Relaxed structures from a DFT study of P on O's site in Ta2O5 (C2/c)

They can include metastable forms and reference structures, such as a clean host or a free molecule. Learned potentials proposed many of the starting structures, and made any amorphous part.

A periodic cell (O119PTa48, charge +6, atomic moments summing to 0.6 μB), relaxed in r2SCAN:
168
Lattice="-12.8228 0 -0.0563 -3.7247 7.3006 -10.7666 -3.7247 -7.3006 -10.7666" pbc="T T T"
O -17.809 -0.367 -20.917
O -7.763 0.442 -20.189
O -10.574 -0.346 -19.542
O -13.123 0.325 -19.04
O -15.975 -0.281 -18.761
O -18.494 0.324 -18.263
O -12.067 -2.069 -18.184
Ta -16.606 1.189 -17.691
Ta -10.216 -1.185 -17.601
Ta -6.607 -1.203 -17.501
O -14.884 1.961 -17.52
O -8.416 -0.503 -17.424
Ta -13.111 1.209 -17.398
O -17.722 -2.137 -16.881
O -11.27 0.344 -16.881
O -17.791 2.746 -16.85
O -13.777 -0.293 -16.349
O -16.603 0.232 -16.11
O -10.21 -2.138 -16.009
O -10.194 2.692 -16
O -7.461 -2.366 -15.918
O -6.229 -0.219 -15.582
O -12.736 -2.775 -15.515
O -12.739 2.086 -15.504
O -6.595 4.16 -15.368
Ta -17.236 -1.258 -14.994
Ta -17.062 3.717 -15.036
Ta -10.906 -3.671 -14.925
O -9.237 0.398 -14.908
Ta -10.966 1.244 -14.912
O -15.437 2.879 -14.856
O -9.117 -4.384 -14.844
O -15.512 -1.98 -14.826
Ta -13.66 3.716 -14.761
Ta -13.736 -1.229 -14.746
P -6.992 2.763 -14.713
Ta -7.324 -3.844 -14.636
Ta -7.786 -0.697 -14.641
O -11.94 -0.339 -14.172
O -5.626 2.264 -14.167
O -11.894 4.528 -14.184
O -5.567 -2.703 -14.104
O -14.435 -4.594 -13.666
O -14.445 0.299 -13.697
O -8.068 2.821 -13.681
O -14.45 5.148 -13.681
O -8.172 -2.207 -13.503
O -17.367 -0.2 -13.471
O -17.3 4.618 -13.461
O -17.361 -5.109 -13.41
O -10.919 -2.693 -13.359
O -10.889 2.162 -13.322
O -7.136 0.071 -12.967
O -7.041 -4.495 -12.775
O -13.424 -2.08 -12.82
O -13.397 2.801 -12.818
O -7.024 5.211 -12.825
Ta -11.604 -6.083 -12.215
Ta -5.135 -3.618 -12.19
O -16.209 -2.902 -12.153
Ta -11.596 -1.214 -12.232
Ta -5.186 1.175 -12.199
O -16.277 1.921 -12.201
Ta -11.566 3.677 -12.238
Ta -5.165 6.103 -12.219
O -9.818 -5.344 -12.088
Ta -14.432 -3.638 -12.095
O -9.809 -0.523 -12.076
Ta -14.448 1.268 -12.138
O -9.781 4.388 -12.132
Ta -14.447 6.096 -12.087
Ta -8.08 -6.032 -11.897
Ta -8.04 3.744 -11.825
Ta -8.111 -1.297 -11.696
O -12.608 -4.521 -11.481
O -12.616 0.356 -11.517
O -6.231 2.723 -11.504
O -12.586 5.212 -11.5
O -6.217 -2.13 -11.395
O -15.138 -0.263 -11.071
O -15.122 -5.143 -10.995
O -8.709 2.145 -10.956
O -15.096 4.581 -10.978
O -8.771 -2.847 -10.876
O -8.702 7 -10.942
O -11.586 -2.171 -10.651
O -5.195 0.214 -10.661
O -5.179 5.075 -10.685
O -11.583 -7.043 -10.646
O -5.162 -4.626 -10.642
O -11.551 2.736 -10.649
O -14.084 2.064 -10.166
O -7.681 -5.234 -10.078
O -14.094 -2.771 -10.143
O -7.685 4.533 -10.096
O -7.692 -0.352 -10.049
Ta -12.261 -3.659 -9.559
Ta -12.221 1.224 -9.618
Ta -12.231 6.023 -9.575
Ta -15.088 -6.139 -9.459
Ta -5.787 -6.12 -9.52
Ta -5.796 -1.289 -9.454
Ta -15.102 -1.193 -9.507
O -10.463 0.49 -9.456
Ta -5.767 3.613 -9.503
O -10.498 -4.411 -9.38
O -4.03 -1.974 -9.399
O -4.037 2.867 -9.442
Ta -15.083 3.59 -9.426
O -10.457 5.347 -9.436
Ta -8.729 1.273 -9.291
Ta -8.718 6.132 -9.284
Ta -8.74 -3.746 -9.208
O -13.299 -5.205 -8.8
O -13.251 -0.349 -8.836
O -6.843 2.097 -8.787
O -13.282 4.509 -8.813
O -6.832 -2.8 -8.735
O -9.348 -2.153 -8.253
O -2.944 0.271 -8.293
O -9.379 2.752 -8.264
O -2.985 -4.631 -8.246
O -3.002 5.057 -8.219
O -12.266 -2.689 -7.973
O -12.251 2.129 -7.996
O -5.813 4.609 -7.958
O -5.825 -5.16 -7.939
O -5.815 -0.265 -7.931
O -14.759 -2.029 -7.532
O -14.758 2.742 -7.461
O -8.333 -4.535 -7.371
O -8.331 0.371 -7.43
Ta -12.813 -1.081 -6.987
Ta -12.921 3.602 -6.893
Ta -6.439 -3.658 -6.815
Ta -2.79 -3.53 -6.842
O -11.081 -0.458 -6.758
Ta -6.473 1.278 -6.837
O -11.165 4.373 -6.774
O -4.634 -3.069 -6.654
Ta -9.275 -1.194 -6.671
Ta -2.936 1.163 -6.695
O -4.691 1.939 -6.735
Ta -9.391 3.7 -6.646
O -7.49 -2.09 -6.103
O -13.896 0.361 -6.149
O -7.513 2.803 -6.105
O -10.023 -2.696 -5.594
O -10.026 2.164 -5.582
O -3.538 -0.35 -5.544
O -13.019 -2.126 -5.375
O -6.485 0.297 -5.265
O -12.92 2.692 -5.288
O -2.623 2.099 -4.754
O -8.999 -0.345 -4.739
Ta -7.148 -1.176 -4.159
Ta -13.533 1.18 -4.191
O -11.793 0.471 -4.068
O -5.397 -1.923 -4.037
Ta -10.01 1.214 -3.999
Ta -3.724 -1.027 -3.819
O -1.797 -0.353 -3.397
O -8.197 2.09 -3.412
O -4.364 0.42 -2.868
O -7.168 -0.256 -2.565
O -9.689 0.34 -2.046
O -12.492 -0.5 -1.405
O -2.463 0.325 -0.703

A periodic cell (O49PTa20, charge +3), relaxed in r2SCAN:
70
Lattice="6.4114 -7.3006 0.0282 -7.7548 -2.4335 5.341 -5.068 -7.3006 -5.3974" pbc="T T T"
Ta -0.747 -13.398 -4.149
Ta -3.696 -11.014 -4.051
O -5.399 -6.842 -4.098
Ta -3.665 -6.102 -3.951
O -1.769 -14.943 -3.37
O -1.759 -10.078 -3.43
O -4.285 -9.489 -2.965
O 2.062 -11.97 -2.701
O -7.179 -10.028 -2.569
O -0.783 -7.544 -2.578
O -0.753 -12.48 -2.537
O -3.261 -11.807 -2.063
O -3.262 -7.005 -2.062
O 3.115 -9.328 -2.023
Ta -1.438 -10.868 -1.661
O 0.304 -10.176 -1.49
Ta -7.801 -8.472 -1.487
O -6.053 -12.637 -1.372
Ta -4.277 -8.561 -1.38
O -6.025 -7.783 -1.396
Ta -1.47 -6.096 -1.405
Ta -4.269 -13.332 -1.273
Ta 2.14 -10.793 -1.277
O 0.308 -5.397 -1.298
Ta 2.058 -6.164 -1.165
O -8.851 -11.795 -0.76
O -2.4 -14.198 -0.696
O -2.432 -9.458 -0.695
O 3.958 -6.984 -0.653
O -2.652 -4.613 -0.653
O -4.966 -10.031 -0.253
O 1.417 -7.666 -0.173
O 1.469 -2.752 -0.24
O -4.933 -14.782 -0.097
O -7.833 -14.32 0.122
O -7.839 -9.416 0.108
O -1.435 -7.08 0.14
O -1.445 -2.265 0.091
O -0.939 -11.899 0.2
O -3.792 -12.413 0.627
O -10.386 -10.07 0.559
O -3.923 -7.734 0.558
P -5.796 -4.568 0.618
O 2.446 -5.262 0.705
O -3.894 -2.723 0.694
Ta -8.458 -10.915 1.179
Ta -2.026 -8.6 1.242
O -6.692 -11.615 1.315
Ta -8.581 -6.181 1.255
O -0.378 -4.423 1.292
Ta -2.177 -3.718 1.277
Ta -4.92 -10.876 1.371
O -0.27 -9.289 1.364
O -6.777 -6.928 1.38
Ta 1.484 -8.495 1.507
Ta -4.935 -6.598 1.641
O -3.082 -10.095 1.982
O -9.563 -7.635 2
O -3.258 -5.283 1.98
O -5.748 -4.389 2.256
O -5.537 -9.309 2.447
O 0.765 -7.01 2.554
O -2.196 -7.565 2.778
O -8.525 -5.134 2.766
O -4.599 -2.076 3.359
O -4.706 -6.901 3.545
Ta -2.739 -6.053 3.949
Ta -2.738 -10.945 3.961
O -0.972 -10.23 4.044
Ta -5.612 -3.615 4.117

A periodic cell (O49PTa20, charge +2, atomic moments summing to 0.6 μB), relaxed in r2SCAN:
70
Lattice="6.4114 -7.3006 0.0282 -7.7548 -2.4335 5.341 -5.068 -7.3006 -5.3974" pbc="T T T"
Ta -0.744 -13.425 -4.149
O -5.376 -6.861 -4.099
Ta -3.705 -11.05 -4.003
Ta -3.626 -6.158 -4.008
O -1.768 -14.987 -3.407
O -1.73 -10.082 -3.432
O 2.146 -11.88 -2.916
O -4.256 -9.518 -2.883
O -0.733 -12.453 -2.587
O -7.191 -10.055 -2.633
O -0.761 -7.55 -2.57
O 3.195 -9.296 -2.067
O -3.273 -6.965 -2.066
O -3.216 -11.826 -2.047
Ta -1.434 -10.821 -1.662
O 0.33 -10.119 -1.512
Ta -7.816 -8.526 -1.53
O -6.046 -7.81 -1.452
Ta 2.149 -10.803 -1.437
Ta -1.435 -6.086 -1.439
Ta -4.23 -13.392 -1.306
O -5.999 -12.654 -1.35
Ta -4.277 -8.515 -1.343
O 0.338 -5.392 -1.292
Ta 2.086 -6.189 -1.166
O -2.378 -14.244 -0.727
O -8.804 -11.825 -0.717
O -2.416 -9.442 -0.693
O 3.978 -6.994 -0.662
O -2.641 -4.608 -0.734
O -4.884 -14.861 -0.175
O -4.95 -9.993 -0.236
O 1.438 -7.689 -0.168
P -5.692 -5.135 -0.207
O 1.465 -2.743 -0.13
O -0.861 -12.032 0.004
O -7.787 -14.349 0.13
O -7.796 -9.446 0.081
O -1.43 -7.056 0.122
O -1.465 -2.274 0.058
O -3.764 -12.423 0.595
O -10.313 -10.096 0.626
O -3.934 -7.681 0.619
O -3.986 -2.84 0.611
O 2.457 -5.281 0.723
Ta -8.441 -10.918 1.173
Ta -8.541 -6.174 1.222
Ta -2.204 -3.752 1.215
O -6.661 -11.633 1.306
Ta -2.038 -8.55 1.254
O -0.392 -4.435 1.283
Ta -4.896 -10.89 1.36
O -0.302 -9.309 1.357
O -6.775 -6.968 1.425
Ta 1.464 -8.601 1.467
Ta -4.978 -6.476 1.715
O -3.071 -10.061 1.967
O -9.512 -7.635 1.964
O -3.181 -5.3 1.991
O -5.562 -9.368 2.467
O 0.798 -7.045 2.516
O -5.63 -4.743 2.586
O -8.477 -5.103 2.709
O -2.105 -7.564 2.811
O -4.593 -2.128 3.326
O -4.608 -6.998 3.575
Ta -2.711 -10.938 3.937
O -0.948 -10.237 4.041
Ta -2.69 -6.061 3.977
Ta -5.602 -3.7 4.082

A periodic cell (O49PTa20, charge +5), relaxed in r2SCAN:
70
Lattice="6.4114 -7.3006 0.0282 -7.7548 -2.4335 5.341 -5.068 -7.3006 -5.3974" pbc="T T T"
Ta -0.687 -13.4 -4.08
Ta -3.64 -10.989 -4.055
Ta -3.46 -6.211 -4.088
O -5.309 -6.685 -3.934
O -1.837 -10.133 -3.484
O -1.78 -14.941 -3.355
O -4.275 -9.398 -2.963
O -0.983 -7.571 -2.673
O -7.196 -9.985 -2.565
O -0.767 -12.411 -2.521
O 3.199 -9.288 -2.104
O -3.353 -11.788 -2.045
O -3.552 -6.655 -1.825
O 1.791 -11.685 -1.739
Ta -1.566 -10.981 -1.489
Ta -1.209 -6.132 -1.497
O -0.078 -9.801 -1.428
Ta -7.805 -8.487 -1.41
O -6.066 -12.604 -1.3
Ta -4.368 -8.661 -1.293
O -6.078 -7.75 -1.331
O 0.474 -5.409 -1.3
Ta -4.306 -13.298 -1.208
Ta 2.26 -6.175 -1.177
Ta 1.735 -9.794 -1.052
P -4.008 -5.439 -0.825
O -2.498 -14.27 -0.682
O -8.857 -11.849 -0.743
O -2.597 -9.404 -0.701
O 4.034 -6.973 -0.648
O -2.537 -4.834 -0.567
O -5.137 -10.086 -0.307
O 1.43 -2.8 -0.275
O 1.565 -7.901 -0.249
O -5.011 -14.838 -0.139
O -1.348 -7.153 0.034
O -7.873 -14.336 0.115
O -1.418 -11.874 0.135
O -7.864 -9.525 0.12
O -1.571 -2.255 0.06
O -10.388 -10.138 0.535
O -3.927 -12.47 0.646
O -3.969 -7.722 0.67
O 2.435 -5.299 0.698
O -4.112 -2.904 0.667
Ta -8.457 -11.104 1.147
Ta -2.054 -8.562 1.196
O -6.726 -6.809 1.222
Ta -8.503 -6.059 1.182
O -0.368 -4.372 1.337
Ta -2.12 -3.678 1.304
Ta -4.92 -10.883 1.356
O -0.285 -9.243 1.388
O -6.684 -11.7 1.476
Ta -4.947 -6.289 1.561
Ta 1.412 -8.415 1.706
O -3.089 -10.105 1.958
O -9.662 -7.593 2.025
O -3.154 -5.239 2.023
O -5.639 -4.61 2.353
O -5.604 -9.431 2.499
O 0.691 -6.91 2.523
O -2.102 -7.571 2.777
O -8.476 -5.175 2.799
O -4.637 -2.094 3.334
O -4.626 -6.999 3.35
Ta -2.668 -10.955 3.906
Ta -2.691 -6.11 3.914
Ta -5.618 -3.767 3.993
O -0.937 -10.234 4.054

A periodic cell (O119PTa48, charge +5), relaxed in r2SCAN:
168
Lattice="-12.8228 0 -0.0563 -3.7247 7.3006 -10.7666 -3.7247 -7.3006 -10.7666" pbc="T T T"
O -17.834 -0.362 -20.951
O -7.713 0.629 -20.068
O -10.544 -0.349 -19.569
O -13.071 0.257 -19.071
O -16.089 -0.313 -18.818
O -12.043 -2.097 -18.213
O -18.745 0.647 -17.998
Ta -16.408 1.133 -17.666
Ta -10.187 -1.253 -17.621
O -8.431 -0.519 -17.487
Ta -12.996 1.128 -17.463
O -14.772 1.962 -17.525
Ta -6.739 -1.42 -17.315
P -6.37 1.882 -16.963
O -17.657 -2.094 -16.918
O -11.211 0.343 -16.899
O -17.72 2.485 -16.765
O -13.762 -0.306 -16.384
O -7.397 -2.858 -16.333
O -16.573 0.165 -16.114
O -10.216 -2.181 -16.034
O -10.179 2.724 -16.044
O -12.727 -2.781 -15.516
O -6.328 -0.431 -15.459
O -12.685 2.081 -15.527
Ta -10.92 -3.669 -14.923
Ta -17.279 -1.293 -14.941
O -9.046 0.55 -14.943
Ta -10.882 1.211 -14.942
O -15.547 2.925 -14.87
Ta -17.292 3.639 -14.907
O -9.144 -4.408 -14.793
O -15.501 -1.983 -14.835
Ta -13.745 -1.247 -14.78
Ta -13.743 3.626 -14.831
Ta -7.378 -3.769 -14.653
Ta -7.294 1.065 -14.535
O -5.498 -2.821 -14.172
O -11.876 -0.344 -14.211
O -11.929 4.518 -14.207
O -5.496 2.079 -14.133
O -14.386 0.304 -13.721
O -7.986 2.702 -13.698
O -14.451 5.129 -13.727
O -14.451 -4.609 -13.64
O -7.995 -2.177 -13.649
O -17.32 -5.152 -13.376
O -17.304 -0.265 -13.407
O -10.855 2.146 -13.36
O -17.321 4.628 -13.381
O -10.91 -2.707 -13.349
O -13.378 2.806 -12.86
O -7.014 -4.527 -12.779
O -13.406 -2.075 -12.838
O -6.992 0.309 -12.798
O -7.019 5.234 -12.797
Ta -11.542 -1.181 -12.266
Ta -11.535 3.657 -12.296
Ta -11.601 -6.079 -12.243
Ta -5.131 -3.638 -12.217
O -16.204 -2.904 -12.167
O -9.771 -0.49 -12.177
Ta -5.059 1.232 -12.189
Ta -14.37 1.265 -12.15
O -16.158 1.986 -12.184
O -9.764 4.362 -12.175
Ta -14.439 6.072 -12.168
Ta -5.133 6.146 -12.173
O -9.825 -5.342 -12.088
Ta -14.421 -3.594 -12.112
Ta -8.018 3.584 -12.052
Ta -8.039 -1.302 -12.013
Ta -8.068 -5.995 -11.905
O -12.636 -4.539 -11.474
O -6.184 -2.112 -11.474
O -12.576 0.363 -11.529
O -6.151 2.759 -11.495
O -12.577 5.223 -11.516
O -15.118 -0.244 -11.092
O -8.763 -2.766 -10.99
O -8.676 2.124 -10.98
O -15.083 4.598 -11.016
O -8.671 6.998 -10.972
O -15.138 -5.086 -10.905
O -11.596 -7.047 -10.66
O -11.577 -2.153 -10.676
O -5.135 0.224 -10.657
O -11.561 2.732 -10.695
O -5.166 -4.589 -10.632
O -5.151 5.144 -10.639
O -14.094 -2.749 -10.163
O -14.073 2.099 -10.164
O -7.699 -5.204 -10.086
O -7.673 -0.372 -10.14
O -7.65 4.498 -10.147
Ta -12.16 5.957 -9.655
Ta -12.267 -3.613 -9.593
Ta -12.219 1.231 -9.589
Ta -14.964 -6.176 -9.485
Ta -5.778 -6.081 -9.508
O -10.533 -4.395 -9.453
Ta -5.825 -1.27 -9.524
Ta -15.083 -1.152 -9.515
O -10.457 0.494 -9.486
Ta -5.805 3.604 -9.547
O -10.419 5.331 -9.453
O -4.017 -1.94 -9.367
Ta -8.678 1.169 -9.369
O -4.028 2.932 -9.442
Ta -15.075 3.645 -9.446
Ta -8.607 6.042 -9.383
Ta -8.772 -3.641 -9.346
O -6.936 -2.775 -8.839
O -13.239 -0.329 -8.85
O -6.844 2.089 -8.804
O -13.228 4.495 -8.846
O -13.394 -5.182 -8.711
O -9.422 -2.139 -8.281
O -2.937 0.297 -8.256
O -9.351 2.698 -8.287
O -2.871 5.189 -8.248
O -12.25 -2.69 -7.992
O -5.85 -0.228 -8.014
O -12.244 2.16 -7.989
O -5.802 4.573 -7.966
O -5.851 -5.096 -7.946
O -14.718 -1.973 -7.587
O -8.346 0.341 -7.453
O -14.77 2.784 -7.471
O -8.406 -4.513 -7.448
O -3.261 -4.369 -7.139
Ta -6.649 -3.669 -6.866
O -5.12 -2.536 -6.86
Ta -12.851 -1.162 -6.917
Ta -6.484 1.241 -6.856
Ta -12.861 3.666 -6.892
O -11.118 4.387 -6.782
Ta -9.35 -1.183 -6.687
O -11.131 -0.439 -6.737
Ta -2.874 1.277 -6.692
O -4.692 1.863 -6.695
Ta -9.336 3.647 -6.71
Ta -3.328 -2.427 -6.432
O -7.635 -2.103 -6.077
O -13.932 0.338 -6.144
O -7.517 2.774 -6.111
O -10.1 -2.706 -5.609
O -3.527 -0.601 -5.643
O -10.04 2.173 -5.584
O -13.082 -2.241 -5.397
O -6.508 0.239 -5.302
O -12.951 2.706 -5.311
O -2.784 -2.91 -4.69
O -9.029 -0.335 -4.74
O -2.653 1.992 -4.702
Ta -7.194 -1.213 -4.168
Ta -13.572 1.203 -4.193
O -11.818 0.475 -4.096
O -5.396 -1.896 -4.029
Ta -10.044 1.211 -4.017
Ta -3.698 -1.089 -3.697
O -1.802 -0.346 -3.378
O -8.215 2.089 -3.405
O -4.367 0.412 -2.857
O -7.193 -0.26 -2.584
O -9.7 0.339 -2.054
O -12.468 -0.46 -1.388
O -2.442 0.364 -0.679

A periodic cell (O49PTa20, charge +5), relaxed in r2SCAN:
70
Lattice="6.4114 -7.3006 0.0282 -7.7548 -2.4335 5.341 -5.068 -7.3006 -5.3974" pbc="T T T"
Ta -0.69 -13.469 -4.082
O -5.359 -6.865 -4.018
Ta -3.62 -6.041 -3.981
Ta -3.543 -10.96 -3.927
O -1.817 -14.981 -3.392
O -1.75 -10.106 -3.39
O -4.322 -9.447 -3.002
O 2.07 -11.886 -2.812
O -7.115 -9.913 -2.622
O -0.775 -12.481 -2.539
O -0.759 -7.558 -2.546
O 3.095 -9.26 -2.081
O -3.258 -6.942 -2.052
O -3.288 -11.828 -2.035
Ta -1.438 -6.063 -1.479
O -6.12 -12.667 -1.378
Ta -1.381 -10.96 -1.439
Ta 2.264 -10.778 -1.39
Ta -7.793 -8.457 -1.431
Ta -4.248 -8.496 -1.432
Ta -4.334 -13.346 -1.316
O -6.018 -7.76 -1.337
O 0.372 -5.438 -1.322
O 0.41 -10.37 -1.248
Ta 2.028 -6.308 -0.906
O -2.516 -14.247 -0.746
O -8.877 -11.839 -0.684
O -2.431 -9.389 -0.75
O 3.952 -6.948 -0.688
O -2.574 -4.537 -0.67
O -4.978 -9.974 -0.254
O -4.992 -14.855 -0.202
O 1.441 -2.781 -0.184
O 1.474 -7.903 -0.147
O -7.878 -14.372 0.13
O -7.822 -9.484 0.103
O -1.415 -7.014 0.121
O -1.621 -2.132 0.058
O -1.452 -11.882 0.162
O -3.907 -7.714 0.521
O -4.011 -12.499 0.605
O -10.345 -10.058 0.654
O 2.419 -5.327 0.713
O -4.214 -3.218 0.775
Ta -8.442 -10.972 1.233
Ta -2.021 -8.525 1.157
O -6.973 -6.95 1.162
Ta -8.627 -6.034 1.177
Ta -1.903 -3.59 1.234
Ta -4.917 -10.934 1.285
O -0.255 -4.428 1.341
O -6.684 -11.642 1.386
O -0.335 -9.323 1.42
P -4.647 -4.72 1.386
Ta 1.384 -8.543 1.685
Ta -5.301 -7.45 1.715
O -3.141 -10.056 1.962
O -9.594 -7.606 1.978
O -3.199 -4.991 2.066
O -5.608 -9.214 2.415
O 0.656 -7.011 2.464
O -5.644 -4.397 2.509
O -2.253 -7.52 2.719
O -8.557 -5.116 2.791
O -4.75 -6.945 3.429
O -4.594 -2.1 3.382
Ta -2.709 -10.849 3.843
Ta -2.797 -6.11 3.974
O -0.975 -10.187 4.102
Ta -5.636 -3.635 4.319

A periodic cell (O119PTa48, charge +5), relaxed in r2SCAN:
168
Lattice="-12.8228 0 -0.0563 -3.7247 7.3006 -10.7666 -3.7247 -7.3006 -10.7666" pbc="T T T"
O -17.81 -0.372 -20.91
O -7.775 0.453 -20.195
O -10.581 -0.337 -19.548
O -13.135 0.316 -19.052
O -15.976 -0.298 -18.746
O -12.071 -2.067 -18.188
O -18.492 0.299 -18.245
Ta -16.648 1.17 -17.67
Ta -10.229 -1.181 -17.59
Ta -6.662 -1.28 -17.528
O -8.421 -0.517 -17.484
O -14.912 1.94 -17.523
Ta -13.146 1.189 -17.416
O -17.642 -2.119 -16.907
O -11.305 0.345 -16.894
O -17.773 2.727 -16.85
O -7.335 -2.708 -16.287
O -13.795 -0.308 -16.348
O -16.637 0.243 -16.066
O -10.232 -2.169 -16.037
O -10.209 2.694 -16.008
O -6.288 -0.419 -15.604
O -12.733 -2.784 -15.509
O -12.777 2.087 -15.513
O -6.593 4.087 -15.377
Ta -17.227 -1.283 -14.994
O -9.348 0.342 -14.98
Ta -17.108 3.707 -14.985
Ta -10.868 -3.682 -14.919
Ta -11.033 1.268 -14.926
O -9.083 -4.323 -14.775
Ta -7.258 -3.763 -14.767
O -15.505 -1.995 -14.801
P -7.027 2.596 -14.765
O -15.458 2.893 -14.843
Ta -13.691 3.729 -14.751
Ta -13.725 -1.246 -14.745
Ta -7.692 -0.183 -14.42
O -5.522 -2.775 -14.16
O -11.96 -0.339 -14.168
O -11.896 4.521 -14.188
O -5.586 2.304 -14.088
O -14.431 -4.609 -13.655
O -7.984 -1.91 -13.679
O -14.454 0.28 -13.693
O -14.442 5.168 -13.681
O -8.013 2.907 -13.633
O -17.352 -5.15 -13.391
O -10.898 -2.691 -13.359
O -4.65 -0.216 -13.416
O -17.262 4.658 -13.43
O -10.877 2.165 -13.329
O -7.05 -4.449 -12.785
O -13.41 -2.096 -12.81
O -13.388 2.794 -12.826
O -6.996 5.247 -12.791
O -7.144 0.381 -12.713
Ta -11.601 -6.088 -12.213
Ta -5.147 -3.653 -12.211
O -16.215 -2.92 -12.173
Ta -11.58 -1.227 -12.233
Ta -5.163 1.222 -12.163
O -16.232 1.923 -12.193
Ta -11.558 3.68 -12.234
Ta -5.155 6.119 -12.197
O -9.815 -5.348 -12.108
Ta -14.441 -3.648 -12.089
O -9.776 -0.539 -12.114
Ta -14.418 1.251 -12.137
O -9.781 4.402 -12.109
Ta -14.442 6.102 -12.069
Ta -8.056 -5.99 -11.961
Ta -8.031 3.751 -11.848
Ta -8.101 -1.352 -11.679
O -12.601 -4.528 -11.479
O -12.596 0.342 -11.521
O -12.574 5.211 -11.5
O -6.211 -2.111 -11.437
O -6.192 2.766 -11.449
O -15.123 -0.277 -11.065
O -15.113 -5.137 -10.96
O -15.073 4.552 -11.008
O -8.681 7.032 -10.952
O -8.785 -2.873 -10.909
O -8.689 2.163 -10.94
O -11.549 2.719 -10.659
O -5.155 5.111 -10.653
O -11.582 -7.044 -10.642
O -5.169 -4.606 -10.635
O -11.574 -2.179 -10.65
O -5.177 0.224 -10.636
O -14.067 2.04 -10.165
O -7.684 -5.225 -10.091
O -14.084 -2.78 -10.14
O -7.702 -0.383 -10.055
O -7.661 4.551 -10.087
Ta -12.267 -3.673 -9.556
Ta -12.211 1.211 -9.603
Ta -12.222 6.019 -9.562
Ta -5.8 -6.12 -9.524
Ta -5.781 -1.288 -9.463
Ta -15.093 -1.202 -9.498
O -10.444 0.483 -9.466
Ta -5.763 3.626 -9.496
Ta -15.092 -6.149 -9.424
O -10.495 -4.418 -9.389
O -4.023 -1.986 -9.408
O -4.031 2.867 -9.441
Ta -15.069 3.575 -9.441
O -10.45 5.348 -9.444
Ta -8.714 1.276 -9.291
Ta -8.702 6.138 -9.327
Ta -8.738 -3.77 -9.194
O -13.296 -5.214 -8.793
O -6.834 -2.805 -8.753
O -13.245 -0.363 -8.829
O -6.829 2.09 -8.778
O -13.261 4.487 -8.827
O -9.344 -2.154 -8.27
O -2.938 0.257 -8.281
O -9.367 2.74 -8.254
O -2.974 5.079 -8.316
O -2.986 -4.659 -8.191
O -12.258 -2.704 -7.971
O -12.234 2.122 -7.997
O -5.838 -5.158 -7.942
O -5.811 -0.282 -7.934
O -5.822 4.612 -7.948
O -14.757 -2.052 -7.529
O -14.751 2.733 -7.464
O -8.355 -4.542 -7.381
O -8.323 0.36 -7.43
Ta -12.818 -1.108 -6.969
Ta -12.918 3.609 -6.886
Ta -6.434 -3.655 -6.822
Ta -2.793 -3.536 -6.793
O -11.082 -0.475 -6.755
Ta -6.472 1.266 -6.836
O -11.148 4.357 -6.774
O -4.646 -3.051 -6.665
Ta -9.276 -1.204 -6.677
Ta -2.923 1.16 -6.684
O -4.686 1.91 -6.721
Ta -9.37 3.707 -6.644
O -13.885 0.356 -6.153
O -7.493 -2.096 -6.109
O -7.498 2.783 -6.095
O -10.027 -2.7 -5.599
O -10.012 2.162 -5.577
O -3.515 -0.375 -5.543
O -13.062 -2.141 -5.369
O -6.479 0.284 -5.264
O -12.921 2.684 -5.287
O -8.992 -0.352 -4.743
O -2.612 2.048 -4.729
Ta -7.147 -1.188 -4.155
Ta -13.525 1.16 -4.19
O -11.779 0.463 -4.075
O -5.393 -1.932 -4.036
Ta -9.999 1.211 -4.001
Ta -3.699 -1.08 -3.826
O -1.779 -0.366 -3.4
O -8.183 2.085 -3.412
O -4.34 0.385 -2.878
O -7.163 -0.267 -2.566
O -9.677 0.338 -2.043
O -12.473 -0.477 -1.384
O -2.454 0.358 -0.71

A periodic cell (O49PTa20, charge +5), relaxed in r2SCAN:
70
Lattice="6.4114 -7.3006 0.0282 -7.7548 -2.4335 5.341 -5.068 -7.3006 -5.3974" pbc="T T T"
Ta -0.763 -13.489 -4.271
O -5.402 -6.838 -4.06
Ta -3.66 -11.027 -3.953
Ta -3.632 -6.102 -3.982
O -1.793 -14.943 -3.385
O -1.69 -10.129 -3.355
O 2.151 -11.903 -2.791
O -4.241 -9.458 -2.812
O -7.063 -9.92 -2.584
O -0.798 -7.59 -2.496
O -0.511 -12.588 -2.418
O 3.154 -9.349 -2.063
O -3.156 -11.826 -2.034
O -3.298 -6.938 -2.012
Ta -1.502 -10.717 -1.54
Ta -7.979 -8.575 -1.51
Ta -1.462 -6.094 -1.396
Ta -4.231 -13.381 -1.28
O -5.979 -12.563 -1.283
Ta 2.234 -10.796 -1.314
O 0.34 -10.317 -1.292
Ta -4.286 -8.462 -1.276
O -6.175 -7.366 -1.289
O 0.304 -5.35 -1.322
Ta 2.008 -6.169 -1.184
P -6.22 -5.714 -1.073
O -2.48 -14.309 -0.685
O -8.835 -11.797 -0.681
O -2.491 -9.351 -0.652
O 3.979 -6.969 -0.649
O -2.627 -4.594 -0.638
O -1.067 -12.287 -0.201
O -5.05 -9.869 -0.193
O 1.415 -7.673 -0.164
O -4.962 -14.804 -0.133
O 1.459 -2.74 -0.124
O -7.789 -9.407 0.132
O -1.497 -2.227 0.055
O -7.833 -14.299 0.206
O -1.426 -7.01 0.192
O -3.763 -12.386 0.62
O -10.328 -10.064 0.64
O -3.958 -7.538 0.662
O 2.461 -5.253 0.729
O -4.024 -2.867 0.675
Ta -8.456 -10.883 1.21
Ta -8.533 -6.167 1.245
O -6.699 -11.634 1.327
Ta -2.111 -8.446 1.343
O -6.668 -6.762 1.35
O -0.353 -4.382 1.345
Ta -2.13 -3.653 1.263
Ta -4.939 -10.893 1.353
O -0.382 -9.255 1.377
Ta 1.384 -8.581 1.46
Ta -4.903 -6.23 1.797
O -3.126 -10.022 2.007
O -9.513 -7.633 1.988
O -3.128 -5.192 2.081
O -5.618 -9.44 2.522
O 0.772 -7.04 2.546
O -5.615 -4.539 2.483
O -8.455 -5.076 2.725
O -2.121 -7.509 2.918
O -4.602 -2.1 3.364
O -4.649 -6.971 3.479
Ta -2.685 -10.923 3.893
O -0.961 -10.192 4.09
Ta -2.636 -5.987 4.06
Ta -5.639 -3.702 4.149
